Relaxed surfaces of Bi2Ca2O7 (C2/c)

Miller indices refer to the conventional cell with roughly a = 13.2 Å, b = 7.6 Å, c = 15.2 Å, beta = 125.3°. A slab's termination, or an adsorbate's site, needn't be the most stable one. Unless it was free, the lattice is the bulk crystal's, which may come from another functional.

A (10-1) slab (16 Bi, 16 Ca and 56 O atoms), relaxed in r2SCAN with the first 36 atoms held:
88
Lattice="7.5945 0 0 0 13.1305 0 0 0 27.4541" pbc="T T F"
Bi 0 0 11.618
Bi 3.797 0 11.618
Ca 1.767 3.208 11.612
Ca 5.564 3.357 11.624
Bi 0 6.565 11.618
Bi 3.797 6.565 11.618
Ca 2.03 9.773 11.612
Ca 5.828 9.922 11.624
O 7.38 1.978 12.187
O 4.012 8.543 12.187
O 5.728 5.951 12.291
O 5.663 12.516 12.291
O 3.765 1.791 12.659
O 0.032 8.356 12.659
O 0.674 5.235 13.069
O 3.123 11.8 13.069
O 3.533 6.267 13.727
O 0.264 12.833 13.727
O 5.475 3.39 14.061
O 5.916 9.956 14.061
O 2.316 3.465 14.202
O 1.482 10.031 14.202
Bi 3.941 2.186 14.726
Ca 7.47 2.186 14.726
Bi 1.899 5.468 14.726
Ca 5.696 5.468 14.726
Ca 3.922 8.751 14.726
Bi 7.45 8.751 14.726
Bi 1.899 12.034 14.726
Ca 5.696 12.034 14.726
O 2.316 0.906 15.25
O 1.482 7.471 15.25
O 5.475 0.981 15.391
O 5.916 7.546 15.391
O 0.264 4.669 15.725
O 3.533 11.235 15.725
O 7.582 8.714 7.548
O 6.195 5.55 7.818
O 5.208 12.058 7.769
O 2.152 11.973 7.871
O 1.711 5.458 8.002
Bi 5.845 7.753 8.213
Bi 5.725 1.029 8.305
Bi 0.086 4.342 8.606
Ca 0.132 10.758 8.585
Bi 3.741 10.902 8.625
Ca 1.649 7.572 8.686
Ca 1.929 0.82 8.805
Ca 3.817 4.665 8.771
O 1.545 2.934 8.962
O 5.903 3.129 9.091
O 2.261 9.608 9.193
O 5.391 9.7 9.175
O 7.288 0.254 9.434
O 4.143 6.822 9.513
O 4.195 1.002 9.745
O 7.088 7.655 9.934
O 0.045 4.682 10.63
O 3.768 11.32 10.639
O 1.908 0.642 11.039
O 3.57 4.535 11.047
O 1.875 7.169 10.997
O 0.235 11.159 11.016
O 0.645 12.241 16.315
O 3.053 5.664 16.403
O 3.809 2.584 16.845
O 5.6 5.096 16.946
O 7.556 9.214 16.9
O 7.454 2.295 17.089
O 3.985 8.914 17.212
O 5.739 11.523 17.168
Ca 1.804 1.19 17.72
Ca 2.05 7.48 17.748
Ca 5.623 1.02 17.812
Bi 7.41 4.254 17.789
Ca 5.746 7.352 17.756
Bi 3.799 10.922 17.772
Bi 0.064 11.078 17.944
Bi 3.876 4.396 17.997
O 0.163 6.192 18.337
O 3.56 12.865 18.285
O 1.883 3.605 18.436
O 1.927 10.23 18.511
O 3.826 6.266 18.826
O 0.008 12.884 18.837
O 5.588 3.371 18.903
O 6.395 9.531 19.367
O 5.116 9.618 19.452

A (10-1) slab (16 Bi, 16 Ca and 56 O atoms), relaxed in r2SCAN with the first 36 atoms held:
88
Lattice="7.5945 0 0 0 13.1305 0 0 0 27.4541" pbc="T T F"
Bi 0 0 11.618
Bi 3.797 0 11.618
Ca 1.767 3.208 11.612
Ca 5.564 3.357 11.624
Bi 0 6.565 11.618
Bi 3.797 6.565 11.618
Ca 2.03 9.773 11.612
Ca 5.828 9.922 11.624
O 7.38 1.978 12.187
O 4.012 8.543 12.187
O 5.728 5.951 12.291
O 5.663 12.516 12.291
O 3.765 1.791 12.659
O 0.032 8.356 12.659
O 0.674 5.235 13.069
O 3.123 11.8 13.069
O 3.533 6.267 13.727
O 0.264 12.833 13.727
O 5.475 3.39 14.061
O 5.916 9.956 14.061
O 2.316 3.465 14.202
O 1.482 10.031 14.202
Bi 3.941 2.186 14.726
Ca 7.47 2.186 14.726
Bi 1.899 5.468 14.726
Ca 5.696 5.468 14.726
Ca 3.922 8.751 14.726
Bi 7.45 8.751 14.726
Bi 1.899 12.034 14.726
Ca 5.696 12.034 14.726
O 2.316 0.906 15.25
O 1.482 7.471 15.25
O 5.475 0.981 15.391
O 5.916 7.546 15.391
O 0.264 4.669 15.725
O 3.533 11.235 15.725
O 7.58 8.714 7.547
O 6.194 5.549 7.818
O 5.21 12.057 7.77
O 2.153 11.974 7.871
O 1.709 5.459 8
Bi 5.844 7.752 8.214
Bi 5.724 1.028 8.304
Bi 0.086 4.342 8.606
Ca 0.131 10.758 8.585
Bi 3.741 10.902 8.625
Ca 1.647 7.572 8.685
Ca 1.928 0.82 8.805
Ca 3.813 4.664 8.771
O 1.548 2.937 8.963
O 5.903 3.128 9.091
O 2.261 9.608 9.192
O 5.39 9.699 9.175
O 7.288 0.255 9.433
O 4.144 6.82 9.513
O 4.194 1.002 9.744
O 7.088 7.654 9.933
O 0.045 4.682 10.63
O 3.769 11.32 10.639
O 1.908 0.642 11.038
O 3.57 4.535 11.048
O 1.875 7.168 10.996
O 0.235 11.159 11.014
O 0.652 12.242 16.321
O 3.054 5.662 16.404
O 3.811 2.586 16.847
O 5.6 5.101 16.948
O 7.552 9.207 16.893
O 7.451 2.298 17.094
O 3.983 8.908 17.2
O 5.742 11.527 17.156
Ca 1.798 1.17 17.723
Ca 2.048 7.502 17.74
Ca 5.621 1.004 17.811
Bi 7.414 4.258 17.789
Ca 5.753 7.372 17.75
Bi 3.804 10.91 17.774
Bi 0.058 11.07 17.945
Bi 3.876 4.398 17.995
O 0.167 6.194 18.335
O 3.561 12.856 18.283
O 1.885 3.604 18.436
O 1.922 10.222 18.505
O 3.827 6.271 18.822
O 0.006 12.886 18.83
O 5.587 3.377 18.903
O 6.379 9.581 19.39
O 5.102 9.725 19.512

A (001) slab (16 Bi, 16 Ca and 56 O atoms), relaxed in r2SCAN with the first 38 atoms held:
88
Lattice="7.6081 0 0 0.0272 13.1618 0 0 0 27.4304" pbc="T T F"
Bi 0 0 11.666
Ca 3.804 0 11.666
Bi 1.909 3.29 11.666
Bi 5.713 3.29 11.666
Ca 0.014 6.581 11.666
Bi 3.818 6.581 11.666
Bi 1.922 9.871 11.666
Bi 5.726 9.871 11.666
O 5.508 5.326 12.022
O 1.718 11.907 12.022
O 2.14 5.309 12.087
O 5.958 11.89 12.087
O 0.01 3.61 12.438
O 3.828 10.191 12.438
O 7.606 0.247 13.72
O 2.266 3.015 13.729
O 5.362 3.125 13.701
O 3.816 6.827 13.72
O 6.084 9.596 13.729
O 1.572 9.706 13.701
O 3.75 0.223 13.847
O 7.568 6.804 13.847
Ca 5.63 5.585 14.689
Ca 1.839 12.166 14.689
Bi 3.875 2.066 14.762
Ca 7.558 2.314 14.834
Ca 1.846 5.589 14.762
Bi 0.084 8.646 14.762
Ca 3.767 8.895 14.834
Ca 5.663 12.17 14.762
O 5.531 1.249 15.676
O 1.741 7.83 15.676
O 2.212 1.311 15.822
O 3.861 3.933 15.794
O 7.394 4.506 15.803
O 6.03 7.892 15.822
O 0.07 10.514 15.794
O 3.603 11.087 15.803
O 2.106 11.752 7.531
O 5.567 11.758 7.505
O 5.548 5.454 7.701
O 3.794 8.88 7.807
O 3.814 1.928 8.053
Bi 3.846 10.891 8.302
Bi 7.392 4.724 8.361
Ca 7.621 11.035 8.475
Ca 2.117 0.676 8.745
Ca 5.499 0.66 8.737
Ca 3.932 4.027 8.744
Ca 5.459 7.522 8.765
Ca 2.106 7.787 8.984
O 0.096 6.611 9.234
O 6.14 3.548 9.628
O 1.547 3.692 9.633
O 3.699 6.248 9.629
O 2.074 10.062 9.616
O 5.572 10.085 9.602
O 3.837 12.556 9.585
O 7.624 12.932 9.593
O 3.829 2.887 10.968
O 5.406 7.833 11.192
O 7.626 9.186 11.24
O 1.68 1.247 11.25
O 5.922 1.241 11.295
O 2.191 7.835 11.312
O 4.771 6.038 16.895
O 5.822 12.008 17.107
O 3.926 8.801 17.347
O 1.953 5.255 17.626
Bi 3.91 4.417 17.845
Bi 7.576 4.473 17.789
Bi 3.946 10.928 17.796
Bi 2.049 1.082 17.897
Ca 5.787 1.087 17.919
O 0.43 2.428 17.925
Bi 5.655 7.702 17.886
Ca 1.91 7.765 17.949
Bi 7.449 10.851 17.857
O 0.44 12.949 18.042
O 7.478 8.77 18.153
O 5.781 3.524 18.292
O 1.936 10.373 18.345
O 3.661 12.972 18.371
O 3.447 2.469 18.527
O 7.219 6.316 18.583
O 5.528 10.285 19.014
O 4.061 6.97 19.395
O 4.156 5.669 19.718

A (11-1) slab (16 Bi, 16 Ca and 56 O atoms), relaxed in r2SCAN with the first 34 atoms held:
88
Lattice="7.6081 0 0 -3.7861 12.5728 0 0 0 27.3451" pbc="T T F"
O 3.779 2.388 11.466
O 0.028 2.508 11.511
Bi 0.029 4.574 11.624
Ca 3.833 4.574 11.624
Bi -1.864 10.861 11.624
Ca 1.94 10.861 11.624
O 0.031 6.64 11.738
O 3.888 6.761 11.783
O 2.241 0.254 12.194
O 5.561 0.408 12.159
O 5.947 4.707 12.922
O 1.707 4.768 12.95
O 4.086 11.003 12.866
O -0.631 9.843 12.956
Bi 3.904 1.167 13.122
Ca -1.783 7.379 13.129
Ca 2.001 7.451 13.138
Ca -0.021 1.053 13.354
O 1.908 10.016 13.991
O 2.296 2.019 14.236
O 5.392 2.028 14.349
O 4.062 8.288 14.385
O 3.837 4.819 14.684
O 0.104 12.399 14.782
Bi 1.938 4.003 14.865
Bi 5.742 4.003 14.865
O -0.014 8.18 14.948
Bi 0.045 10.29 14.865
Bi 3.849 10.29 14.865
O 0.04 3.188 15.046
O 3.637 12.291 15.345
O -1.515 5.979 15.381
O 1.581 5.988 15.494
O -1.817 10.563 15.739
O -1.878 11.596 7.451
O 0.019 2.536 7.695
O 6.332 3.016 7.65
O 3.996 4.54 7.849
O 0.494 9.774 7.866
O -0.058 6.084 8.097
Bi 1.906 5.082 8.184
Bi 5.782 5.187 8.427
Bi 3.909 11.485 8.398
Bi -0.001 11.556 8.496
O 0.112 1.514 8.612
O 3.862 9.479 8.632
O 3.627 0.908 8.992
O 2.27 6.955 8.964
O 5.347 7.077 9.129
O 2.043 11.97 9.232
Ca 0.139 8.112 9.636
Ca 5.649 1.706 10.126
O 1.684 4.271 10.132
Bi 3.721 7.976 10.104
O -2.98 12.017 10.248
Ca 1.88 1.724 10.29
O 5.909 4.296 10.271
O -0.178 10.753 10.42
O 2.056 8.731 11.056
O -2.227 8.913 11.083
Ca 3.844 6.952 16.276
Ca 1.878 0.639 16.387
Ca 5.625 0.673 16.424
Bi -0.045 6.867 16.558
O 2.177 3.155 16.749
O 5.498 3.259 16.792
O 0.906 10.809 16.787
O 3.542 9.594 16.852
O -1.719 7.555 17.544
O 1.639 7.665 17.454
O -0.007 1.12 17.787
O 3.803 1.209 17.896
Ca 0.073 3.33 18.027
O 3.818 5.443 17.978
Bi 3.806 3.308 18.249
O 0.068 5.553 18.204
Ca -2.192 9.573 18.241
Bi 1.97 9.564 18.291
O -2.119 11.682 19.018
Ca 5.65 5.871 19.101
Ca 2.074 6.088 19.129
Ca 0.065 11.928 19.148
O 0.142 9.637 19.219
O 2.327 11.529 19.167
O 2.147 3.685 19.431
O 3.357 8.475 19.367
O 5.472 3.619 19.455
Bi 0.088 0.236 19.619

A (31-2) slab (24 Bi, 24 Ca and 84 O atoms), relaxed in r2SCAN with the first 44 atoms held:
132
Lattice="13.1408 0 0 -4.4073 12.402 0 0 0 25.5627" pbc="T T F"
O 3.062 7.627 11.314
O 2.555 10.297 11.744
O 8.575 0.555 11.768
Ca 8.754 2.945 11.936
Bi 2.252 2.968 11.913
O 2.6 5.073 11.929
O 6.781 11.446 11.934
O 2.008 0.925 12.036
O 11.446 2.525 11.989
O 9.111 5.265 11.986
Bi -2.176 6.186 11.985
Bi 4.394 6.186 11.985
O -0.323 7.106 11.983
O 6.189 7.298 12.041
Ca 0.034 9.427 12.034
O -2.658 9.846 11.98
Ca -4.38 12.387 11.985
Bi 2.19 12.387 11.985
Bi 6.536 9.404 12.057
O 6.233 2.075 12.225
O 0.213 11.816 12.201
O 5.726 4.745 12.656
O 0.966 3.515 13.525
O 7.893 8.758 13.54
O 3.508 2.609 13.572
O -1.35 5.126 13.659
O 10.213 7.246 13.679
O 5.405 9.864 13.717
Ca 7.787 6.109 13.804
O 3.73 6.808 13.85
Ca 5.516 12.283 13.825
Bi -1.07 3.083 13.887
Bi 5.501 3.083 13.887
Ca 1.078 6.285 13.949
Bi -3.274 9.284 13.887
Ca 3.297 9.284 13.887
O 2.864 11.759 13.924
Ca 3.214 0.056 13.969
O 12.351 1.039 14.115
O 1.189 8.703 14.057
O -3.62 11.321 14.095
O 10.035 2.651 14.249
O 7.493 3.556 14.202
O -1.3 9.809 14.234
O 9.343 4.485 7.44
O 1.066 11.262 7.436
O 6.56 2.239 7.833
O 4.464 4.104 7.805
O 1.588 0.815 7.95
O 8.812 0.899 8.017
Bi -0.042 9.161 8.063
O 9.291 9.811 8.086
Bi 6.814 0.135 8.159
O -0.548 3.67 8.173
Ca -1.92 5.565 8.152
O 6.396 6.787 8.204
O 6.936 11.357 8.166
Bi 4.45 6.067 8.327
O -0.473 7.175 8.314
Bi 8.521 2.963 8.366
Ca 2.078 3.355 8.409
O 4.098 8.22 8.399
Bi 8.818 12.006 8.411
Ca 6.48 9.084 8.453
O 2.452 5.709 8.608
O 3.636 11.091 9.054
O 1.27 8.815 9.686
O -1.178 9.904 9.71
O 9.981 2.479 9.823
Ca 5.47 3.07 9.808
O 12.313 0.921 9.872
O 5.878 0.521 9.981
Bi 12.032 2.981 9.995
O 7.615 3.844 9.971
Bi -3.212 9.326 10.014
Bi 3.256 9.283 10.005
Ca 5.599 12.316 9.954
Ca 0.914 6.33 10.11
O 3.363 2.471 10.215
O 5.12 5.458 10.204
Ca 7.581 6.163 10.222
O 10.1 7.256 10.193
O -3.411 11.439 10.166
Ca 3.271 0.065 10.287
O -1.463 5.054 10.36
O 7.856 8.875 10.426
O 5.284 9.666 10.415
O 0.865 3.529 10.468
O 5.212 1.215 14.828
Ca 2.207 3.284 15.54
O 4.68 4.055 15.541
O 6.381 6.769 15.459
Ca 6.587 9.153 15.57
O 1.922 0.966 15.691
O -0.187 6.997 15.725
Bi 0.029 9.063 15.737
O 6.919 11.506 15.72
O -0.215 3.44 15.783
O 9.052 5.256 15.764
Bi 4.412 6.222 15.828
O 9.013 8.822 15.77
Bi -4.331 12.392 15.762
Bi 6.53 0.051 15.93
O 8.412 1.096 15.93
Bi 8.765 3.226 15.89
O 2.408 5.641 15.94
O 0.347 11.142 16.048
O 4.178 8.405 16.11
Ca 10.85 6.437 16.285
O 3.488 11.131 16.961
O -1.549 8.756 17.188
O -3.157 11.273 17.23
Ca 10.088 0.12 17.299
Ca 3.293 0.221 17.337
O 10.283 2.595 17.311
O 7.371 3.68 17.325
O 1.463 8.599 17.341
Ca 7.453 6.001 17.371
O 5.518 0.948 17.523
O 12.409 0.946 17.505
Ca 0.958 6.25 17.489
Ca 5.235 3.303 17.636
Bi -0.837 3.088 17.682
O 5.014 5.722 17.731
Bi 9.591 9.2 17.689
Bi 3.401 9.24 17.826
O 2.787 2.628 17.9
O 1.657 3.448 17.969
O -0.953 5.121 17.974
O 9.325 7.184 18.027
O 7.146 9.157 18.029
O 6.143 10.077 18.017

A (31-2) slab (24 Bi, 24 Ca and 84 O atoms), relaxed in r2SCAN with the first 44 atoms held:
132
Lattice="13.1408 0 0 -4.4073 12.402 0 0 0 25.5627" pbc="T T F"
O 3.062 7.627 11.314
O 2.555 10.297 11.744
O 8.575 0.555 11.768
Ca 8.754 2.945 11.936
Bi 2.252 2.968 11.913
O 2.6 5.073 11.929
O 6.781 11.446 11.934
O 2.008 0.925 12.036
O 11.446 2.525 11.989
O 9.111 5.265 11.986
Bi -2.176 6.186 11.985
Bi 4.394 6.186 11.985
O -0.323 7.106 11.983
O 6.189 7.298 12.041
Ca 0.034 9.427 12.034
O -2.658 9.846 11.98
Ca -4.38 12.387 11.985
Bi 2.19 12.387 11.985
Bi 6.536 9.404 12.057
O 6.233 2.075 12.225
O 0.213 11.816 12.201
O 5.726 4.745 12.656
O 0.966 3.515 13.525
O 7.893 8.758 13.54
O 3.508 2.609 13.572
O -1.35 5.126 13.659
O 10.213 7.246 13.679
O 5.405 9.864 13.717
Ca 7.787 6.109 13.804
O 3.73 6.808 13.85
Ca 5.516 12.283 13.825
Bi -1.07 3.083 13.887
Bi 5.501 3.083 13.887
Ca 1.078 6.285 13.949
Bi -3.274 9.284 13.887
Ca 3.297 9.284 13.887
O 2.864 11.759 13.924
Ca 3.214 0.056 13.969
O 12.351 1.039 14.115
O 1.189 8.703 14.057
O -3.62 11.321 14.095
O 10.035 2.651 14.249
O 7.493 3.556 14.202
O -1.3 9.809 14.234
O 9.343 4.488 7.44
O 1.064 11.264 7.432
O 6.552 2.248 7.838
O 4.462 4.108 7.805
O 1.576 0.822 7.939
O 8.803 0.903 8.014
Bi -0.036 9.155 8.062
O 9.278 9.811 8.089
Bi 6.809 0.139 8.159
O -0.547 3.666 8.177
Ca -1.919 5.565 8.157
O 6.402 6.788 8.199
O 6.93 11.362 8.163
Bi 4.458 6.076 8.328
O -0.458 7.165 8.315
Bi 8.518 2.968 8.367
Ca 2.055 3.332 8.408
O 4.096 8.218 8.397
Bi 8.812 12.009 8.413
Ca 6.492 9.089 8.452
O 2.46 5.692 8.597
O 3.632 11.093 9.051
O 1.274 8.812 9.684
O -1.177 9.898 9.704
O 9.978 2.479 9.82
Ca 5.471 3.067 9.827
O 12.311 0.92 9.873
O 5.874 0.522 9.98
Bi 12.028 2.98 10.001
O 7.613 3.848 9.972
Bi -3.212 9.326 10.014
Bi 3.258 9.286 10.008
Ca 5.595 12.318 9.956
Ca 0.921 6.321 10.119
O 3.359 2.469 10.21
O 5.12 5.46 10.202
Ca 7.587 6.166 10.229
O 10.1 7.256 10.186
O -3.405 11.442 10.162
Ca 3.275 0.064 10.294
O -1.463 5.054 10.36
O 7.857 8.874 10.428
O 5.286 9.665 10.41
O 0.864 3.53 10.468
O 5.213 1.216 14.827
Ca 2.19 3.266 15.543
O 4.68 4.055 15.54
O 6.376 6.766 15.453
Ca 6.584 9.145 15.545
O 1.927 0.94 15.71
O -0.188 7.015 15.703
Bi 0.033 9.07 15.73
O 6.892 11.476 15.682
O -0.225 3.392 15.811
O 9.047 5.271 15.759
Bi 4.409 6.217 15.832
O 9.011 8.821 15.772
Bi -4.355 12.394 15.769
Bi 6.542 0.055 15.923
O 8.406 1.1 15.909
Bi 8.769 3.235 15.892
O 2.403 5.639 15.938
O 0.352 11.143 16.037
O 4.186 8.406 16.116
Ca -2.275 6.423 16.302
O 3.495 11.126 16.946
O -1.534 8.754 17.193
Ca 10.099 0.144 17.276
Ca 3.319 0.203 17.337
O 10.246 2.607 17.309
O 7.376 3.695 17.323
O 1.462 8.612 17.337
O -3.148 11.253 17.259
Ca 7.452 6.006 17.363
O 5.542 0.935 17.524
O 12.368 0.907 17.452
Ca 0.939 6.275 17.482
Ca 5.255 3.296 17.634
Bi -0.882 3.119 17.743
O 5.022 5.724 17.731
Bi 9.62 9.209 17.677
Bi 3.395 9.246 17.824
O 2.908 2.595 17.912
O -0.979 5.201 17.884
O 1.796 3.413 17.957
O 7.168 9.198 18.009
O 9.314 7.22 18.059
O 6.2 10.132 18.075
